Relaxed surfaces of LaWB4 (Cmmm)

Miller indices refer to the conventional cell with roughly a = 7.5 Å, b = 9.8 Å, c = 3.8 Å. A slab's termination, or an adsorbate's site, needn't be the most stable one. Unless it was free, the lattice is the bulk crystal's, which may come from another functional.

A (110) slab (16 B, 4 La and 4 W atoms), relaxed in r2SCAN:
24
Lattice="3.7466 0 0 0 6.1894 0 0 0 26.1398" pbc="T T F"
B 1.873 0.123 8.051
B 1.873 1.749 8.073
La 0 3.874 8.172
W 0 0.809 9.016
B 1.873 5.484 9.553
B 1.873 2.283 9.763
B 1.873 3.972 10.438
B 1.873 0.704 10.661
W 0 5.436 11.021
La 0 2.34 11.879
B 1.873 4.506 12.238
B 1.873 0.16 12.324
B 1.873 1.34 13.816
B 1.873 3.183 13.902
La 0 5.35 14.261
W 0 2.254 15.119
B 1.873 0.796 15.479
B 1.873 3.718 15.702
B 1.873 5.407 16.377
B 1.873 2.206 16.587
W 0 0.691 17.124
La 0 3.816 17.968
B 1.873 1.377 18.088
B 1.873 5.941 18.067

A (010) slab (24 B, 6 La and 6 W atoms), relaxed in r2SCAN:
36
Lattice="3.7466 0 0 0 7.6189 0 0 0 29.2574" pbc="T T F"
La 0 0 7.721
B 1.873 2.062 8.442
B 1.873 5.557 8.442
B 1.873 3.809 8.825
W 0 2.549 9.608
W 0 5.07 9.608
B 1.873 0.953 9.789
B 1.873 6.666 9.789
B 1.873 3.809 10.626
B 1.873 2.133 11.258
B 1.873 5.486 11.258
La 0 0 11.688
La 0 3.809 12.67
B 1.873 1.688 13.131
B 1.873 5.93 13.131
B 1.873 0 13.758
W 0 1.254 14.629
B 1.873 2.786 14.629
B 1.873 4.833 14.629
W 0 6.365 14.629
B 1.873 0 15.5
B 1.873 1.688 16.127
B 1.873 5.93 16.127
La 0 3.809 16.587
La 0 0 17.569
B 1.873 2.133 18
B 1.873 5.486 18
B 1.873 3.809 18.631
B 1.873 0.953 19.468
B 1.873 6.666 19.468
W 0 2.549 19.649
W 0 5.07 19.649
B 1.873 3.809 20.433
B 1.873 2.062 20.815
B 1.873 5.557 20.815
La 0 0 21.537

A (131) slab (40 B, 10 La and 10 W atoms), relaxed in r2SCAN:
60
Lattice="7.2351 0 0 -2.0713 8.2337 0 0 0 26.1956" pbc="T T F"
La 0.649 7.267 8.044
B 5.247 0.626 8.102
B 3.942 1.733 8.122
W 5.954 2.721 8.133
B 0.255 4.36 8.142
B 5.116 6.669 8.44
La 3.258 4.407 8.453
B -1.207 5.099 8.775
W 0.103 0.715 8.911
B 0.913 2.914 8.899
B 3.569 7.318 8.866
B 2.305 1.664 8.973
B -0.28 2.632 10.231
B 5.613 3.855 10.16
W 0.628 4.885 10.33
B 2.369 6.559 10.295
B 1.88 0.523 10.455
La 4.614 1.143 10.664
B 0.799 7.181 11.035
W 1.945 2.856 11.06
La 5.225 6.549 11.064
B 0.192 1.167 11.191
B 2.836 5.094 11.238
B 4.138 3.88 11.314
B 1.665 4.792 12.506
B 0.36 6.026 12.467
B 6.415 0.486 12.737
B 3.677 2.796 12.731
W 2.563 7.026 12.721
La -0.705 3.341 12.868
La 1.988 0.507 13.327
B 4.841 1.052 13.465
B 2.103 3.362 13.458
W 3.884 5.056 13.475
B -1.148 6.056 13.729
B 4.782 7.289 13.69
B 2.309 8.201 14.882
B 1.091 2.681 15.005
B 3.611 6.988 14.958
W 6.574 0.992 15.136
La 1.223 5.533 15.132
B 5.648 4.901 15.16
La 3.904 2.705 15.532
B -0.597 3.325 15.74
B 4.078 5.522 15.9
W -1.416 7.196 15.866
B 1.564 1.215 15.965
B 0.834 8.226 16.035
B 6.214 2.184 17.223
B 0.371 0.934 17.296
W 1.18 3.133 17.285
B 2.878 4.763 17.33
B 0.419 6.982 17.421
La 3.189 7.675 17.742
B 1.331 5.413 17.756
W 2.565 1.127 18.063
B 4.577 2.114 18.073
B 3.271 3.222 18.094
B -1.043 7.721 18.054
La 5.798 4.814 18.151

A (130) slab (32 B, 8 La and 8 W atoms), relaxed in r2SCAN:
48
Lattice="3.7466 0 0 0 12.4259 0 0 0 28.696" pbc="T T F"
B 1.873 0.976 8.19
B 1.873 2.4 8.946
B 1.873 11.945 9.057
W 0 1.098 9.26
B 1.873 10.275 9.423
La 0 8.122 9.517
La 0 4.279 10.018
W 0 11.181 10.29
B 1.873 2.092 10.679
B 1.873 0.278 10.755
B 1.873 6.455 10.844
B 1.873 9.756 11.051
B 1.873 8.016 11.751
B 1.873 5.092 11.995
B 1.873 11.441 11.971
B 1.873 3.283 12.085
W 0 6.586 12.322
La 0 1.136 12.564
La 0 9.677 13.17
W 0 4.276 13.283
B 1.873 5.762 13.617
B 1.873 7.561 13.567
B 1.873 11.778 13.846
B 1.873 2.89 13.914
B 1.873 0.94 14.782
B 1.873 4.478 14.85
B 1.873 8.695 15.129
B 1.873 10.495 15.079
W 0 11.98 15.413
La 0 6.579 15.526
La 0 2.694 16.132
W 0 9.67 16.374
B 1.873 0.547 16.611
B 1.873 4.815 16.725
B 1.873 11.165 16.701
B 1.873 8.24 16.945
B 1.873 6.5 17.645
B 1.873 3.552 17.941
B 1.873 9.801 17.851
B 1.873 1.738 18.017
W 0 5.076 18.406
La 0 11.977 18.678
La 0 8.134 19.179
B 1.873 5.981 19.273
W 0 2.732 19.436
B 1.873 4.312 19.639
B 1.873 1.43 19.75
B 1.873 2.854 20.506
